Relaxed point defects in NbO2 (I41/a)

Each is one defect in a periodic cell, named by the atoms that it adds and removes. Nearby atoms may have rearranged, and its site needn't be the most stable one. Unless it was free, the lattice is the bulk crystal's, which may come from another functional.

One interstitial S atom (Nb32O64S, charge -2), loosely relaxed in r2SCAN:
97
Lattice="-6.8641 -6.8641 -2.9949 -6.8641 6.8641 -2.9949 0 0 -11.9797" pbc="T T T"
O -12.011 0.166 -16.437
O -7.031 -5.218 -15.045
O -10.116 1.825 -14.987
O -7.021 1.814 -14.957
O -10.612 -1.694 -14.94
Nb -8.619 -1.683 -14.804
O -5.207 0.331 -13.563
O -11.866 0.404 -13.581
Nb -8.596 1.888 -13.644
Nb -5.102 4.998 -13.625
O -5.244 -3.588 -13.54
O -8.572 -3.301 -13.451
Nb -5.551 -1.579 -13.5
O -8.659 -0.084 -13.437
O -5.116 3.06 -13.448
O -8.594 3.85 -13.447
Nb -5.272 -5.141 -12.168
Nb -8.545 -1.69 -12.199
O -3.876 -1.699 -12.072
Nb -1.945 -1.716 -12.096
O -3.251 1.651 -12.058
O -7.231 -5.165 -11.965
O -10.605 -1.784 -12.026
O -7.225 1.711 -12
O -9.971 1.839 -11.983
O -6.479 5.168 -12.048
Nb -11.923 1.762 -11.856
O -6.564 -1.706 -11.797
Nb -5.292 1.701 -11.837
Nb -8.429 5.18 -11.786
Nb -1.717 1.597 -10.669
O -5.062 -3.755 -10.583
O -8.731 -3.028 -10.554
O -5.044 3.245 -10.584
O -8.543 3.594 -10.581
O -1.724 -0.36 -10.473
O -8.639 -0.337 -10.519
O -5.108 0.175 -10.543
Nb -8.586 -4.978 -10.36
O -11.474 0.229 -10.37
Nb -5.134 -1.854 -10.277
Nb -8.599 1.61 -10.307
Nb -5.309 5.309 -10.332
O -7.033 -4.597 -9.194
Nb -5.015 1.741 -9.167
Nb -8.456 5.117 -9.119
O -6.685 -1.691 -9
O -3.576 -1.707 -9.016
O -3.078 1.693 -9.013
O -10.648 -1.778 -8.943
Nb -8.73 -1.72 -8.854
O -7.018 1.582 -8.946
O -10.086 1.846 -8.878
O -6.571 4.247 -8.906
S -6.691 6.619 -8.564
Nb -5.113 -1.594 -7.659
Nb -8.539 1.867 -7.636
Nb -5.17 5.065 -7.574
O -8.514 -3.267 -7.452
O -8.579 -0.175 -7.454
O -1.833 -0.146 -7.532
O -11.974 0.326 -7.533
O -5.043 0.35 -7.452
O -4.979 3.037 -7.457
O -5.106 -3.596 -7.382
O -8.685 3.806 -7.391
Nb -12.018 -1.602 -7.271
Nb -5.229 -5.174 -6.161
Nb -8.406 -1.713 -6.166
O -3.699 -1.765 -6.02
O -10.427 -1.73 -5.966
O -6.444 -1.681 -5.971
O -9.94 1.69 -6.029
O -7.176 1.747 -5.97
O -7.187 -5.24 -5.923
Nb -5.227 1.731 -5.886
O -3.133 1.775 -5.913
O -6.575 5.183 -5.942
Nb -11.857 1.693 -5.849
Nb -8.533 5.183 -5.824
Nb -1.54 1.532 -4.654
O -5.175 3.27 -4.593
O -8.661 3.628 -4.554
O -5.179 -3.785 -4.48
O -8.56 -3.061 -4.525
Nb -4.932 -1.853 -4.505
O -8.588 -0.319 -4.535
O -5.124 0.209 -4.492
O -2.11 -0.368 -4.351
Nb -8.568 -4.981 -4.343
Nb -8.563 1.603 -4.322
O -6.577 -1.692 -3.245
Nb -4.959 1.751 -3.17
O -3.041 1.787 -3.031
O -6.707 5.132 -2.964
O -3.866 -1.751 -2.898
O -1.782 -0.178 -1.505

One interstitial S atom (Nb32O64S), loosely relaxed in r2SCAN:
97
Lattice="-6.8641 -6.8641 -2.9949 -6.8641 6.8641 -2.9949 0 0 -11.9797" pbc="T T T"
O -11.992 0.159 -16.564
O -10.666 -1.795 -15.011
O -10.182 1.833 -15.032
Nb -8.51 4.957 -14.895
Nb -8.659 -1.727 -14.824
Nb -5.134 -1.598 -13.694
Nb -8.623 1.85 -13.704
O -4.837 2.994 -13.59
O -8.634 -0.178 -13.529
O -11.815 0.395 -13.488
O -5.246 -3.613 -13.438
O -8.591 -3.244 -13.381
O -5.16 0.343 -13.364
O -9.673 3.971 -13.425
Nb -5.254 4.995 -13.353
Nb -12.005 -1.533 -13.304
S -7.282 3.721 -13.151
O -3.702 -1.624 -12.207
Nb -5.304 -5.198 -12.142
Nb -8.338 -1.667 -12.121
O -7.254 -5.211 -12.014
O -7.213 1.424 -12
O -3.245 1.627 -12.049
O -9.931 1.705 -11.988
O -10.399 -1.695 -11.945
O -6.396 -1.696 -11.917
Nb -11.886 1.708 -11.803
Nb -5.27 1.681 -11.779
O -6.547 5.586 -11.796
Nb -11.934 -1.791 -10.663
Nb -1.718 1.641 -10.678
O -5.271 -3.812 -10.472
O -8.489 -3.055 -10.498
Nb -4.726 -1.953 -10.535
O -1.821 -0.357 -10.502
O -5.037 0.147 -10.476
O -5.163 3.288 -10.526
Nb -8.573 -4.982 -10.367
O -8.563 -0.349 -10.358
O -11.973 0.189 -10.362
Nb -8.535 1.584 -10.428
O -8.515 3.653 -10.408
O -6.442 -1.725 -9.213
Nb -5.028 1.714 -9.159
O -7.009 -5.273 -9.109
O -10.525 -1.798 -9.004
O -3.082 1.735 -8.973
O -10.095 1.802 -9.012
Nb -1.814 -1.704 -8.86
O -7.03 1.788 -8.911
O -6.645 5.171 -8.944
Nb -8.426 -1.729 -8.78
O -3.909 -1.576 -8.771
Nb -8.595 1.865 -7.675
O -5.231 -3.563 -7.501
Nb -11.79 -1.564 -7.512
Nb -5.562 -1.543 -7.467
O -1.75 -0.18 -7.511
O -8.633 -0.092 -7.458
O -11.883 0.354 -7.518
O -5.257 0.369 -7.479
O -5.098 3.102 -7.458
O -8.555 3.852 -7.474
O -8.55 -3.329 -7.376
Nb -8.527 -1.691 -6.168
Nb -1.929 -1.668 -6.152
Nb -5.262 -5.086 -6.127
O -7.206 -5.242 -5.955
O -3.841 -1.712 -6.028
O -3.227 1.694 -6.034
O -9.959 1.816 -6.024
O -7.221 1.773 -6.002
O -10.644 -1.747 -5.934
Nb -5.288 1.808 -5.89
O -6.395 5.102 -5.946
Nb -8.388 5.221 -5.914
O -6.584 -1.707 -5.77
Nb -11.881 1.752 -5.846
O -5.115 0.25 -4.698
Nb -1.663 1.616 -4.697
O -8.506 3.735 -4.607
O -5.157 -3.737 -4.504
O -8.641 -3.132 -4.522
O -1.625 -0.39 -4.494
O -8.704 -0.317 -4.502
Nb -8.599 -5.044 -4.398
O -5.081 3.142 -4.428
Nb -5.116 -1.745 -4.291
Nb -8.608 1.65 -4.336
O -6.44 5.24 -3.159
O -7.055 -5.208 -3.095
O -6.726 -1.727 -3.082
O -3.024 1.464 -3.076
O -6.995 1.572 -3.107
O -3.531 -1.692 -2.99
Nb -4.997 1.547 -3.008
O -1.608 -0.382 -1.429

One interstitial S atom (Nb32O64S, charge +2), loosely relaxed in r2SCAN:
97
Lattice="-6.8641 -6.8641 -2.9949 -6.8641 6.8641 -2.9949 0 0 -11.9797" pbc="T T T"
Nb -11.994 -1.605 -16.66
O -11.954 0.364 -16.254
O -9.826 1.893 -15.206
O -7.029 -5.28 -14.972
O -10.625 -1.738 -14.989
O -6.729 5.226 -14.896
Nb -8.689 -1.783 -14.84
Nb -11.9 1.814 -14.819
O -7.296 1.708 -14.745
O -5.08 -3.859 -13.566
Nb -5.101 -1.901 -13.584
O -8.411 -0.264 -13.487
O -5.182 0.173 -13.537
S -13.144 0.259 -13.509
O -5.159 3.153 -13.544
O -8.673 3.678 -13.529
O -8.731 -3.285 -13.42
O -10.8 0.708 -13.432
Nb -8.968 1.627 -13.438
Nb -5.344 1.678 -12.283
O -7.178 -4.843 -12.135
Nb -8.43 -1.786 -12.116
Nb -1.818 -1.714 -12.139
Nb -8.473 4.96 -12.084
O -7.29 1.749 -12.017
O -3.286 1.684 -11.976
O -6.562 4.968 -12.024
O -6.46 -1.761 -11.935
O -10.392 -1.665 -11.903
O -3.776 -1.674 -11.933
O -9.953 2.073 -11.747
Nb -1.722 1.604 -10.667
O -5.171 3.027 -10.703
Nb -8.358 -5.141 -10.553
O -12.072 0.284 -10.564
O -5.062 -3.565 -10.485
O -8.562 -0.321 -10.54
O -5.141 0.481 -10.515
O -8.544 3.786 -10.457
O -8.544 -3.179 -10.421
O -1.747 -0.359 -10.354
Nb -5.137 -1.452 -10.323
Nb -8.573 1.572 -10.34
Nb -5.09 4.957 -10.296
O -6.69 -1.613 -9.096
Nb -5.158 -5.072 -9.023
O -10.618 -1.612 -9.021
O -10.144 1.748 -9.027
O -7.01 1.822 -8.998
Nb -5.004 2.069 -8.97
O -3.692 -1.744 -8.926
O -3.061 1.685 -8.889
O -6.741 4.972 -8.925
O -7.332 -4.985 -8.808
Nb -8.697 -1.711 -8.844
O -12.022 0.376 -7.724
Nb -8.596 1.797 -7.714
Nb -5.129 5.038 -7.682
Nb -5.209 -1.494 -7.591
O -5.363 -3.588 -7.535
O -8.704 -3.241 -7.477
O -1.924 -0.451 -7.477
O -5.16 0.438 -7.496
O -8.657 3.756 -7.458
O -8.533 -0.16 -7.411
Nb -11.985 -1.585 -7.302
O -5.024 3.078 -7.26
Nb -5.31 -5.088 -6.251
Nb -8.441 -1.715 -6.151
O -7.156 1.771 -6.195
O -7.284 -5.184 -6.025
O -3.848 -1.863 -6.012
Nb -1.877 -1.714 -5.992
Nb -11.814 1.373 -6.019
O -9.886 1.613 -5.964
O -3.07 1.617 -6.008
O -6.489 5.165 -6.038
O -6.493 -1.754 -5.911
O -10.397 -1.684 -5.896
Nb -8.409 5.134 -5.829
Nb -5.219 1.683 -5.722
O -5.147 -3.93 -4.489
O -8.54 -3.114 -4.533
O -1.744 -0.369 -4.518
O -5.096 0.059 -4.488
Nb -8.216 1.579 -4.528
O -5.106 3.272 -4.456
O -8.432 3.624 -4.513
O -8.471 -0.334 -4.44
Nb -1.964 1.64 -4.408
Nb -8.603 -5.033 -4.309
Nb -5.127 -1.942 -4.313
Nb -5.317 1.659 -3.142
O -6.655 -1.885 -2.993
O -3.588 -1.805 -3.026
O -3.197 1.691 -2.901
O -1.734 -0.196 -1.584

One interstitial S atom (Nb32O64S, charge +4), loosely relaxed in r2SCAN:
97
Lattice="-6.8641 -6.8641 -2.9949 -6.8641 6.8641 -2.9949 0 0 -11.9797" pbc="T T T"
Nb -12.002 -1.586 -16.643
O -11.952 0.364 -16.286
O -6.974 -5.192 -14.972
Nb -11.778 1.873 -15.016
O -9.829 1.898 -15.031
O -10.615 -1.791 -14.938
Nb -8.54 -1.712 -14.8
O -7.19 1.791 -14.732
O -8.687 -0.083 -13.564
O -11.678 0.499 -13.599
O -5.147 -3.653 -13.545
Nb -5.56 -1.692 -13.504
O -5.215 0.275 -13.541
O -5.154 3.242 -13.499
O -8.564 3.824 -13.536
O -8.604 -3.305 -13.392
Nb -8.674 1.87 -13.258
Nb -8.563 -1.676 -12.194
Nb -5.179 1.774 -12.219
Nb -1.949 -1.656 -12.085
O -10.662 -1.786 -11.99
O -3.882 -1.706 -12.037
O -3.205 1.656 -11.964
O -6.463 5.158 -11.971
O -7.099 -5.12 -11.928
O -7.171 1.736 -11.943
O -10.098 1.825 -11.914
O -6.577 -1.752 -11.808
Nb -8.474 5.179 -11.842
O -5.134 0.34 -10.721
Nb -8.515 -4.973 -10.611
O -8.708 -0.312 -10.593
Nb -1.657 1.61 -10.646
O -8.581 3.624 -10.626
O -8.702 -3.062 -10.495
O -5.032 2.92 -10.547
Nb -5.138 4.902 -10.478
O -5.198 -3.743 -10.44
O -1.704 -0.351 -10.414
Nb -5.164 -1.607 -10.266
O -11.817 0.553 -10.325
Nb -8.621 1.619 -10.328
O -10.699 -1.654 -9.059
Nb -8.378 5.033 -9.056
Nb -5.253 -5.228 -8.994
O -7.356 -4.974 -8.968
O -3.571 -1.804 -9.041
O -6.76 -1.659 -9.024
Nb -5.068 1.339 -8.989
O -7.032 1.515 -8.975
O -3.1 1.625 -8.965
O -10.121 1.914 -8.954
O -6.547 4.076 -8.983
S -6.388 6.36 -8.998
Nb -8.72 -1.634 -8.875
Nb -5.124 -1.616 -7.684
Nb -8.569 1.83 -7.695
O -5.296 -3.722 -7.551
O -12.021 0.409 -7.632
O -8.664 -3.19 -7.516
O -1.82 -0.248 -7.477
O -5.005 2.957 -7.456
O -8.623 -0.15 -7.38
O -8.667 3.784 -7.381
Nb -5.256 4.884 -7.441
Nb -12.023 -1.543 -7.305
O -5.09 0.328 -7.249
O -7.157 1.809 -6.154
O -7.27 -5.103 -6.072
O -3.621 -1.862 -6.099
Nb -8.483 -1.712 -6.141
Nb -5.301 -4.965 -5.963
O -6.482 -1.75 -5.969
Nb -11.765 1.666 -5.959
O -3.091 1.734 -6.002
O -6.589 5.173 -6.036
O -10.45 -1.643 -5.914
O -9.848 1.706 -5.904
Nb -5.193 1.762 -5.751
Nb -4.959 -1.729 -4.677
O -8.552 -3.085 -4.535
O -8.475 -0.269 -4.455
O -1.86 -0.34 -4.495
Nb -8.187 1.634 -4.464
O -5.108 3.363 -4.523
O -8.492 3.683 -4.463
O -5.063 -3.714 -4.38
O -5.014 0.182 -4.432
Nb -1.966 1.615 -4.422
Nb -8.54 -5.01 -4.307
O -6.523 -1.746 -3.238
Nb -5.235 1.775 -3.152
O -6.697 5.282 -2.974
O -3.839 -1.717 -2.941
O -3.164 1.789 -2.898
Nb -1.869 -1.707 -2.829
O -1.701 -0.159 -1.595

One interstitial S atom (Nb32O64S, charge +6), loosely relaxed in r2SCAN:
97
Lattice="-6.8641 -6.8641 -2.9949 -6.8641 6.8641 -2.9949 0 0 -11.9797" pbc="T T T"
O -11.789 0.494 -16.469
Nb -12.15 -1.567 -16.39
O -10.702 -1.708 -15.024
O -7.086 1.712 -15
O -10.013 1.824 -14.995
Nb -8.709 -1.833 -14.902
Nb -5.191 -1.811 -13.699
Nb -8.556 1.736 -13.682
O -8.604 -0.259 -13.505
O -11.885 0.249 -13.479
O -5.145 3.21 -13.463
O -8.593 3.753 -13.501
O -5.237 0.235 -13.44
O -5.253 -3.776 -13.265
O -8.572 -3.252 -13.31
O -3.763 -1.963 -12.223
Nb -8.362 -1.704 -12.071
Nb -1.752 -1.676 -12.052
O -3.321 1.631 -12.107
O -7.147 -5.088 -11.98
O -9.895 1.718 -12.007
O -7.278 1.757 -12.014
O -10.439 -1.756 -11.921
O -6.422 -1.703 -11.905
Nb -5.292 1.714 -11.919
Nb -5.246 -5.123 -11.751
Nb -11.888 1.698 -11.832
O -6.507 4.85 -11.807
Nb -1.81 1.692 -10.679
O -8.512 -3.115 -10.519
Nb -4.766 -1.64 -10.539
O -2.875 -0.651 -10.52
O -8.541 -0.338 -10.467
S -0.533 -0.347 -10.46
O -5.007 3.138 -10.464
O -8.631 3.758 -10.48
Nb -8.541 -5.05 -10.389
O -5.033 -3.686 -10.415
O -11.928 0.152 -10.413
O -5.303 0.274 -10.415
Nb -8.603 1.608 -10.406
Nb -5.159 5.132 -10.279
O -6.449 -1.726 -9.205
O -6.975 -5.246 -9.129
O -9.967 1.727 -9.055
O -7.2 1.79 -9.057
O -10.535 -1.862 -8.98
Nb -1.847 -1.74 -8.953
Nb -5.072 1.713 -9.029
O -3.139 1.676 -8.993
O -6.654 5.223 -8.931
O -3.908 -1.868 -8.758
Nb -8.446 -1.774 -8.82
O -8.562 3.728 -7.661
O -1.707 -0.298 -7.631
O -8.623 -0.149 -7.642
Nb -5.089 4.993 -7.608
Nb -11.872 -1.561 -7.532
Nb -5.546 -1.643 -7.461
O -5.247 0.326 -7.486
O -5.269 -3.659 -7.419
O -8.561 -3.309 -7.369
O -11.939 0.376 -7.43
Nb -8.566 1.752 -7.351
O -5.193 3.003 -7.429
Nb -8.553 -1.689 -6.169
Nb -5.27 -5.197 -6.119
O -3.207 1.634 -6.11
Nb -8.464 5.057 -6.098
O -7.185 -5.236 -5.965
O -3.848 -1.611 -6.004
Nb -1.927 -1.648 -6.015
O -7.098 1.709 -6.042
O -10.022 1.908 -6.039
O -10.658 -1.661 -5.948
O -6.446 5.093 -5.918
O -6.583 -1.653 -5.766
Nb -5.129 1.664 -5.771
O -5.055 -3.803 -4.652
Nb -1.655 1.649 -4.699
O -8.713 -3.108 -4.614
Nb -8.567 1.611 -4.526
O -5.04 3.043 -4.455
Nb -8.62 -5.053 -4.4
O -8.664 -0.315 -4.439
O -1.661 -0.31 -4.407
O -5.144 0.3 -4.406
O -8.45 3.733 -4.449
Nb -5.14 -1.833 -4.273
O -6.379 4.936 -3.153
O -7.071 -4.986 -3.135
O -6.782 -1.815 -3.094
O -3.092 1.616 -3.065
Nb -5.13 -4.866 -2.909
O -3.54 -1.77 -2.926
Nb -4.983 1.727 -2.757
O -1.652 -0.359 -1.518

One interstitial S atom (Nb32O64S, charge -1, atomic moments summing to 0.9 μB), loosely relaxed in r2SCAN:
97
Lattice="-6.8641 -6.8641 -2.9949 -6.8641 6.8641 -2.9949 0 0 -11.9797" pbc="T T T"
O -11.982 0.17 -16.545
O -10.679 -1.762 -15.009
O -10.185 1.84 -15.025
Nb -8.491 4.959 -14.888
Nb -8.686 -1.716 -14.832
Nb -5.133 -1.588 -13.667
Nb -8.627 1.86 -13.693
O -4.812 3.021 -13.584
O -8.632 -0.174 -13.536
O -5.165 0.344 -13.474
O -11.822 0.39 -13.471
O -5.247 -3.611 -13.41
O -8.594 -3.244 -13.4
O -9.671 3.992 -13.405
Nb -5.287 4.989 -13.38
Nb -12.01 -1.548 -13.294
S -7.295 3.727 -13.113
O -3.703 -1.634 -12.203
Nb -5.308 -5.197 -12.14
Nb -8.335 -1.671 -12.131
O -7.257 -5.194 -11.997
O -10.407 -1.714 -11.969
O -7.217 1.406 -11.958
O -3.236 1.596 -12.046
O -9.927 1.712 -11.978
O -6.399 -1.692 -11.919
Nb -5.284 1.681 -11.857
Nb -11.875 1.711 -11.812
O -6.539 5.613 -11.803
Nb -1.712 1.619 -10.676
O -5.177 3.272 -10.58
O -5.269 -3.807 -10.48
O -8.494 -3.046 -10.5
Nb -4.711 -1.952 -10.531
O -1.823 -0.353 -10.489
O -5.031 0.16 -10.514
Nb -8.58 -4.974 -10.353
O -8.586 -0.37 -10.391
O -11.969 0.171 -10.409
Nb -8.57 1.568 -10.373
O -8.544 3.641 -10.45
O -6.437 -1.717 -9.22
Nb -5.014 1.718 -9.191
O -7.022 -5.253 -9.084
O -10.511 -1.769 -9.017
O -3.086 1.747 -8.971
O -10.111 1.803 -8.982
O -7.03 1.798 -8.96
O -6.658 5.14 -8.951
Nb -8.423 -1.727 -8.779
Nb -1.82 -1.688 -8.811
O -3.916 -1.547 -8.762
Nb -8.581 1.88 -7.671
Nb -5.074 5.008 -7.678
O -5.236 -3.566 -7.509
Nb -11.749 -1.557 -7.506
Nb -5.568 -1.547 -7.46
O -1.741 -0.166 -7.476
O -8.627 -0.088 -7.459
O -11.912 0.374 -7.513
O -5.262 0.368 -7.51
O -5.097 3.081 -7.459
O -8.567 -3.321 -7.37
O -8.56 3.847 -7.449
Nb -5.278 -5.122 -6.156
Nb -8.515 -1.677 -6.164
Nb -1.933 -1.684 -6.135
O -7.215 -5.249 -5.959
O -3.847 -1.74 -6.026
O -7.219 1.747 -6.005
O -3.24 1.679 -6.041
O -9.956 1.805 -6.012
O -6.391 5.153 -5.958
O -10.621 -1.729 -5.935
Nb -8.36 5.226 -5.886
O -6.579 -1.714 -5.758
Nb -5.299 1.721 -5.843
Nb -11.867 1.752 -5.838
Nb -1.687 1.616 -4.692
O -5.096 0.147 -4.634
O -8.512 3.724 -4.635
O -5.155 -3.775 -4.529
O -8.633 -3.119 -4.521
O -1.651 -0.383 -4.483
O -8.667 -0.306 -4.489
O -5.07 3.222 -4.489
Nb -8.595 -5.035 -4.388
Nb -5.113 -1.833 -4.277
Nb -8.592 1.678 -4.318
O -6.403 5.176 -3.172
O -7.048 -5.189 -3.079
O -6.714 -1.743 -3.063
Nb -4.99 1.661 -3.148
O -3.547 -1.683 -2.981
O -3.013 1.477 -3.026
O -6.99 1.621 -3.049
O -1.583 -0.372 -1.402

One interstitial S atom (Nb32O64S, charge +1, atomic moments summing to 0.9 μB), loosely relaxed in r2SCAN:
97
Lattice="-6.8641 -6.8641 -2.9949 -6.8641 6.8641 -2.9949 0 0 -11.9797" pbc="T T T"
O -11.978 0.166 -16.56
O -10.155 1.782 -15.063
O -10.654 -1.798 -15.012
Nb -8.507 5.021 -14.856
Nb -8.652 -1.733 -14.818
Nb -5.135 -1.597 -13.684
Nb -8.633 1.831 -13.683
O -4.831 2.998 -13.603
O -8.63 -0.182 -13.511
O -11.807 0.387 -13.492
O -9.668 3.943 -13.457
O -5.225 -3.613 -13.418
O -5.184 0.349 -13.382
Nb -5.242 5.001 -13.352
O -8.586 -3.229 -13.349
Nb -12.004 -1.543 -13.305
S -7.274 3.709 -13.194
O -3.707 -1.579 -12.189
Nb -5.313 -5.201 -12.128
Nb -8.34 -1.66 -12.1
O -3.251 1.62 -12.065
O -7.255 -5.23 -12.025
O -7.222 1.434 -11.992
O -9.935 1.712 -11.988
O -10.402 -1.694 -11.939
O -6.397 -1.695 -11.909
Nb -11.896 1.697 -11.801
Nb -5.272 1.679 -11.786
O -6.556 5.571 -11.801
Nb -1.73 1.686 -10.692
O -5.263 -3.822 -10.48
O -8.487 -3.063 -10.491
Nb -4.737 -1.954 -10.536
O -1.83 -0.312 -10.487
O -5.051 0.153 -10.476
O -5.16 3.283 -10.536
Nb -8.576 -4.989 -10.379
O -8.568 -0.344 -10.355
O -11.971 0.185 -10.356
Nb -8.544 1.589 -10.418
O -8.522 3.673 -10.429
O -6.442 -1.728 -9.212
Nb -5.029 1.716 -9.159
O -7.012 -5.282 -9.123
O -10.527 -1.801 -8.996
O -3.085 1.735 -8.974
O -10.096 1.817 -9.005
Nb -1.803 -1.699 -8.916
O -7.037 1.811 -8.92
O -6.644 5.164 -8.945
Nb -8.427 -1.73 -8.78
O -3.899 -1.576 -8.788
Nb -8.596 1.85 -7.674
Nb -5.073 5.068 -7.666
O -5.229 -3.567 -7.508
Nb -11.8 -1.556 -7.514
Nb -5.554 -1.55 -7.469
O -1.764 -0.208 -7.498
O -8.622 -0.094 -7.452
O -11.878 0.364 -7.51
O -5.264 0.37 -7.479
O -5.095 3.099 -7.457
O -8.559 3.854 -7.476
O -8.546 -3.337 -7.38
Nb -8.525 -1.703 -6.173
Nb -1.926 -1.679 -6.15
Nb -5.266 -5.087 -6.127
O -7.208 -5.25 -5.956
O -3.837 -1.717 -6.029
O -3.222 1.699 -6.033
O -9.948 1.844 -6.01
O -7.227 1.815 -5.996
O -10.641 -1.744 -5.941
Nb -5.281 1.8 -5.894
O -6.399 5.097 -5.941
Nb -8.396 5.198 -5.924
O -6.58 -1.707 -5.775
Nb -11.88 1.757 -5.841
O -5.119 0.247 -4.698
Nb -1.659 1.614 -4.696
O -5.16 -3.74 -4.503
O -8.643 -3.132 -4.528
O -1.628 -0.403 -4.495
O -8.697 -0.328 -4.495
O -8.506 3.774 -4.522
Nb -8.596 -5.039 -4.403
Nb -8.593 1.617 -4.364
O -5.096 3.142 -4.425
Nb -5.116 -1.753 -4.293
O -7.054 -5.193 -3.09
O -6.721 -1.736 -3.082
O -3.024 1.443 -3.077
O -7.015 1.536 -3.105
O -6.438 5.278 -3.146
O -3.535 -1.703 -2.985
Nb -4.988 1.563 -3.02
O -1.602 -0.394 -1.451

One interstitial S atom (Nb32O64S, charge +3, atomic moments summing to 0.9 μB), loosely relaxed in r2SCAN:
97
Lattice="-6.8641 -6.8641 -2.9949 -6.8641 6.8641 -2.9949 0 0 -11.9797" pbc="T T T"
Nb -11.994 -1.635 -16.648
O -11.96 0.32 -16.241
O -9.819 1.898 -15.224
O -7.032 -5.286 -14.969
O -10.627 -1.733 -14.984
O -6.716 5.212 -14.896
Nb -8.688 -1.791 -14.842
O -7.284 1.7 -14.748
O -5.079 -3.827 -13.609
Nb -5.101 -1.853 -13.581
S -13.165 0.293 -13.57
O -8.42 -0.267 -13.489
O -5.177 0.191 -13.538
O -10.824 0.725 -13.466
O -5.162 3.148 -13.527
O -8.668 3.666 -13.534
O -8.764 -3.28 -13.418
Nb -8.97 1.622 -13.446
Nb -5.348 1.68 -12.261
O -7.172 -4.804 -12.156
Nb -8.429 -1.788 -12.112
Nb -1.814 -1.719 -12.138
Nb -8.477 4.949 -12.089
O -7.29 1.742 -12.013
O -3.292 1.674 -11.966
O -6.569 4.954 -12.015
Nb -5.029 -5.028 -11.912
O -6.457 -1.769 -11.932
O -3.774 -1.704 -11.925
O -10.395 -1.635 -11.91
O -9.956 2.04 -11.753
Nb -1.72 1.603 -10.655
O -5.163 3.047 -10.7
Nb -8.372 -5.13 -10.565
O -5.088 -3.627 -10.467
O -8.551 -0.326 -10.535
O -12.054 0.33 -10.514
O -5.149 0.471 -10.496
O -8.543 3.778 -10.452
O -8.553 -3.175 -10.423
O -1.745 -0.365 -10.352
Nb -5.135 -1.463 -10.327
Nb -8.575 1.571 -10.332
Nb -5.097 4.986 -10.295
O -6.681 -1.654 -9.094
Nb -5.158 -5.113 -9.033
O -10.618 -1.606 -9.02
O -10.142 1.75 -9.016
O -7.005 1.82 -8.994
Nb -5.008 2.077 -8.974
O -3.699 -1.778 -8.925
O -3.068 1.677 -8.884
O -6.734 5.024 -8.925
O -7.327 -5.012 -8.809
Nb -8.694 -1.706 -8.844
O -12.015 0.373 -7.685
Nb -8.589 1.797 -7.711
Nb -5.126 5.064 -7.681
Nb -5.21 -1.496 -7.594
O -5.33 -3.653 -7.542
O -8.703 -3.241 -7.481
O -1.929 -0.454 -7.479
O -5.153 0.426 -7.504
O -8.642 3.761 -7.462
O -8.528 -0.163 -7.404
Nb -11.983 -1.595 -7.314
O -5.028 3.098 -7.271
Nb -5.321 -5.058 -6.17
O -7.147 1.77 -6.194
Nb -8.439 -1.722 -6.15
O -7.291 -5.18 -6.016
O -3.853 -1.873 -6.011
Nb -1.885 -1.712 -5.999
Nb -11.806 1.414 -5.985
O -9.882 1.615 -5.958
O -3.07 1.625 -6.02
O -6.483 5.185 -6.04
O -6.489 -1.79 -5.922
O -10.411 -1.699 -5.9
Nb -8.406 5.134 -5.831
Nb -5.206 1.693 -5.735
O -5.149 -3.921 -4.464
O -8.545 -3.117 -4.532
O -1.761 -0.37 -4.518
O -8.469 -0.338 -4.454
O -5.106 0.068 -4.493
Nb -8.201 1.575 -4.527
O -5.111 3.282 -4.473
O -8.422 3.625 -4.52
Nb -1.961 1.638 -4.418
Nb -8.609 -5.037 -4.297
Nb -5.127 -1.907 -4.308
Nb -5.302 1.673 -3.151
O -6.656 -1.877 -2.993
O -3.587 -1.799 -3.024
O -3.193 1.696 -2.9
O -1.734 -0.199 -1.58
